Relaxed structures: amorphous Co43Fe27B22Cr8

A learned potential made each cell by melting and quenching, and DFT then relaxed it at 0 K.

A cell of the glass, with its volume free (B22Co42Cr8Fe27), relaxed in r2SCAN:
99
Lattice="9.9867 0 0 0 9.9867 0 0 0 9.9867" pbc="T T T"
Co 8.095 9.796 0.048
Fe 8.144 7.441 0.12
B 5.012 4.876 0.185
Co 4.471 8.816 0.183
Co 8.711 3.151 0.268
Fe 1 0.386 0.545
B 0.597 2.451 0.456
Fe 5.938 0.738 0.954
Co 3.577 0.758 1.124
B 7.947 1.477 1.079
Cr 0.912 4.484 1.149
B 2.374 6.152 1.121
Fe 6.94 5.614 1.179
Co 4.334 6.634 1.241
Cr 6.279 3.249 1.264
B 9.342 6.119 1.33
Fe 2.359 8.411 1.447
Fe 3.677 3.533 1.487
Co 6.37 8.329 1.53
Co 9.871 8.371 1.506
B 5.076 4.997 2.06
B 4.387 8.562 2.207
Co 1.992 2.132 2.288
Co 9.557 2.234 2.321
Co 8.658 4.537 2.461
Co 8.099 9.839 2.501
Co 0.978 6.536 2.699
Co 8.137 6.952 2.739
Co 0.685 0.242 2.802
Co 3.114 5.291 2.909
Fe 7.27 2.016 2.961
Co 4.721 2.032 3.085
Fe 5.655 6.81 3.245
Fe 5.623 9.893 3.346
Co 3.129 0.049 3.402
B 1.463 8.482 3.42
Co 0.849 3.944 3.531
Co 6.058 4.19 3.539
B 7.098 8.385 3.74
Fe 3.323 7.511 3.796
B 7.59 5.333 4.129
Fe 9.341 8.404 4.067
Fe 3.091 3.315 4.284
Co 9.176 1.129 4.464
Co 9.587 5.834 4.536
Co 8.314 3.444 4.631
B 0.856 9.715 4.657
B 5.152 3.115 4.92
Co 6.545 1.611 5.033
Co 1.519 1.651 5.021
Fe 4.64 5.683 5.052
Co 1.218 7.551 5.22
Cr 2.14 5.427 5.292
Co 7.208 6.921 5.255
Cr 5.295 8.627 5.346
Cr 7.678 9.455 5.516
Fe 2.589 9.311 5.626
Cr 4.169 1.358 5.747
Fe 0.265 3.648 5.758
Cr 6.444 4.518 6.05
B 8.46 5.158 5.978
B 4.157 3.694 6.209
Co 9.199 7.604 6.41
Co 8.417 1.687 6.587
Fe 3.522 7.211 6.6
Fe 0.219 9.866 6.629
B 5.743 6.665 6.766
Co 2.28 3.644 7.028
B 3.988 9.628 6.986
Co 6.282 0.333 7.147
B 0.628 2.182 7.099
Cr 5.864 2.685 7.205
Fe 0.233 5.542 7.227
Co 2.311 1.126 7.35
Co 8.505 3.692 7.579
Co 7.595 6.024 7.604
Co 1.399 7.569 7.581
B 3.782 2.553 7.655
Co 4.575 5.056 7.741
B 2.375 5.613 7.674
B 8.287 0.209 7.921
Co 5.088 8.341 7.901
Co 7.53 8.353 7.909
B 9.287 6.995 8.366
Fe 4.587 0.74 8.671
Co 9.75 1.433 8.738
Co 0.674 3.706 8.787
Fe 2.445 9.36 8.79
Fe 9.908 8.899 8.864
Co 7.223 1.831 9.007
Fe 6.716 4.292 8.985
Fe 3.154 7.025 9.166
Fe 5.894 6.733 9.29
Fe 4.799 2.893 9.447
B 6.326 9.052 9.416
Fe 2.447 2.19 9.496
Fe 2.886 4.699 9.493
Co 8.909 5.274 9.497
Co 0.809 6.749 9.922

A cell of the glass, with its volume free (B22Co44Cr8Fe27), relaxed in r2SCAN:
101
Lattice="10.0636 0 0 0 10.0636 0 0 0 10.0636" pbc="T T T"
B 6.671 4.697 0.017
Fe 7.013 0.481 0.121
Fe 5.351 6.401 0.215
Co 4.44 0.544 0.279
Co 3.358 3.873 0.413
Fe 0.668 8.724 0.378
Cr 10.001 0.795 0.619
B 1.58 6.867 0.575
B 7.104 7.732 0.574
Co 9.42 6.925 0.874
Co 2.929 8.501 0.885
Co 1.146 5.002 1.244
Fe 2.21 1.819 1.426
Cr 5.301 8.629 1.362
Co 7.35 5.86 1.53
Fe 7.164 3.168 1.56
Fe 9.835 3.124 1.694
Fe 3.411 6.233 1.905
B 9.269 5.252 1.97
Co 5.221 4.514 2.053
B 3.834 10.055 2.129
Co 8.351 1.116 2.176
Co 4.359 2.281 2.152
Co 7.531 8.539 2.338
Cr 6.031 0.738 2.538
Fe 9.685 9.163 2.532
Co 1.226 7.257 2.574
Co 1.825 9.777 2.637
B 0.329 1.23 2.711
Co 2.756 4.104 2.862
Fe 5.766 6.678 3.017
B 1.199 2.744 3.229
B 5.989 2.943 3.415
Co 8.917 6.809 3.402
Cr 7.911 4.398 3.489
Fe 3.48 8.211 3.493
B 2.815 2.235 3.678
Cr 0.29 4.762 3.749
B 7.436 2.132 3.755
B 4.264 5.241 3.801
Co 9.392 2.427 4.014
Co 5.734 9.028 4.045
Co 3.812 0.613 4.062
Fe 2.394 6.013 4.278
Fe 8.193 0.052 4.352
Co 4.341 3.188 4.529
Fe 1.264 0.937 4.663
Co 0.68 8.617 4.661
Fe 6.054 4.831 4.827
B 0.383 6.639 4.83
Co 7.102 7.376 4.929
B 2.554 9.401 5.043
Fe 5.913 1.383 5.219
Co 1.844 3.285 5.206
Co 4.702 6.874 5.167
B 9.046 7.699 5.34
B 9.726 3.738 5.569
Co 7.74 3.253 5.709
Fe 8.674 5.596 5.788
Co 2.53 7.533 6.026
Fe 3.729 4.972 6.14
Fe 4.392 9.183 6.073
Co 9.698 1.717 6.15
Fe 3.522 1.613 6.32
Fe 1.042 5.181 6.281
Co 6.782 9.557 6.323
Fe 9.187 9.524 6.487
B 5.947 7.767 6.63
Fe 5.455 3.188 6.933
Co 6.27 5.774 6.89
Co 0.307 7.325 6.941
Co 1.582 9.713 6.855
Co 7.959 7.594 7.224
Co 1.493 1.956 7.43
Fe 7.582 1.838 7.539
B 2.451 6.133 7.584
Co 9.615 3.672 7.663
Co 4.338 7.013 7.685
Fe 5.528 0.824 7.921
Co 2.465 4.021 7.873
B 9.011 5.817 7.86
B 7.611 9.866 8.108
Co 7.37 4.185 8.172
B 0.233 8.989 8.349
Fe 3.681 9.579 8.291
Co 9.553 0.83 8.365
Co 4.897 4.726 8.639
Cr 2.059 7.93 8.617
Fe 6.052 8.505 8.728
Co 3.51 2.152 8.809
B 9.562 7.315 8.804
Cr 0.807 5.585 8.939
Co 7.56 6.432 9.213
Co 1.867 0.499 9.311
B 4.172 7.951 9.475
Fe 0.949 2.949 9.583
Co 3.092 6.011 9.593
Co 8.495 8.822 9.58
Cr 5.725 2.668 9.745
Co 8.41 2.394 9.783
Co 8.91 4.635 10.048

A cell of the glass, with its volume free (B22Co44Cr8Fe27), relaxed in r2SCAN:
101
Lattice="10.0905 0 0 0 10.0905 0 0 0 10.0905" pbc="T T T"
Fe 8.949 7.64 0.189
Co 0.73 9.212 0.379
B 4.125 9.418 0.41
B 6.811 7.248 0.636
Fe 6.462 9.388 0.619
B 7.555 1.254 0.746
Fe 4.701 7.413 0.657
Fe 6.973 3.341 0.774
Fe 4.89 1.393 0.935
B 2.675 2.221 1.147
Co 0.756 1.427 1.184
Fe 1.144 4.026 1.16
Co 4.08 3.665 1.382
Fe 9.252 5.293 1.493
B 1.401 6.128 1.477
Fe 2.515 8.047 1.575
Cr 5.831 5.502 1.662
Fe 8.781 9.999 1.845
Co 8.864 2.478 1.894
Co 3.2 5.652 2.243
B 6.059 7.654 2.193
Fe 8.037 7.217 2.329
Co 2.572 0.435 2.377
Co 0.263 7.643 2.375
Cr 4.732 9.304 2.445
B 5.713 3.272 2.522
B 0.733 9.66 2.49
Co 6.691 1.407 2.605
B 4.566 6.995 2.835
Co 2.131 3.094 3.103
Co 4.252 2.019 3.294
Fe 7.455 4.265 3.259
Co 1.042 5.574 3.424
Co 6.988 9.059 3.378
Co 9.817 3.79 3.501
Co 0.11 1.296 3.632
B 8.232 2.319 3.719
Cr 4.824 4.721 3.817
Co 6.403 6.465 3.889
Fe 9.274 8.893 4.04
B 2.732 4.843 4.122
Fe 2.742 7.203 4.104
B 3.518 9.711 4.065
Co 8.966 6.124 4.168
Co 1.567 9.259 4.396
Co 5.381 0.391 4.451
Co 4.851 8.141 4.646
Co 2.422 1.354 4.788
Fe 6.2 2.689 4.821
Cr 7.866 0.669 4.883
Fe 1.155 3.299 5.372
B 6.538 9.106 5.385
Co 8.796 2.96 5.506
Fe 3.578 3.455 5.462
Co 7.258 4.745 5.631
Fe 0.345 7.553 5.67
B 4.451 1.628 5.779
Co 0.107 0.797 5.914
B 5.31 4.382 5.91
Co 2.051 5.633 5.87
Co 4.427 6.219 5.908
Cr 7.52 7.196 5.955
Co 3.69 9.886 6.127
Fe 9.662 5.171 6.297
B 1.624 9.741 6.432
Co 6.106 0.623 6.684
Co 2.74 7.855 6.68
Cr 8.318 9.176 6.886
Co 5.448 8.367 7.012
Fe 2.626 1.92 7.187
Fe 8.194 1.521 7.346
Fe 5.501 2.808 7.304
Co 0.075 2.902 7.44
Fe 6.048 5.483 7.495
B 8.008 5.66 7.527
B 0.978 6.557 7.471
Fe 3.741 4.551 7.59
Co 1.511 4.63 7.947
B 2.529 9.841 7.908
Co 9.209 7.095 8.002
Co 0.781 8.623 8.037
Co 7.674 3.705 8.107
B 2.558 6.417 8.191
Co 4.476 6.74 8.438
B 6.526 9.664 8.413
Fe 4.498 0.378 8.491
Cr 0.501 0.794 8.488
Co 6.975 7.679 8.717
Fe 9.595 4.901 9.039
Co 6.529 1.557 9.132
B 5.097 8.596 9.107
Co 3.833 2.713 9.22
Co 2.912 8.38 9.215
Co 1.538 2.831 9.388
Co 5.418 4.304 9.434
Fe 8.543 9.843 9.396
Cr 9.108 2.34 9.663
Fe 7.43 5.572 9.743
Co 1.033 6.711 9.691
Co 2.612 0.64 9.878
Co 3.066 5.347 9.957
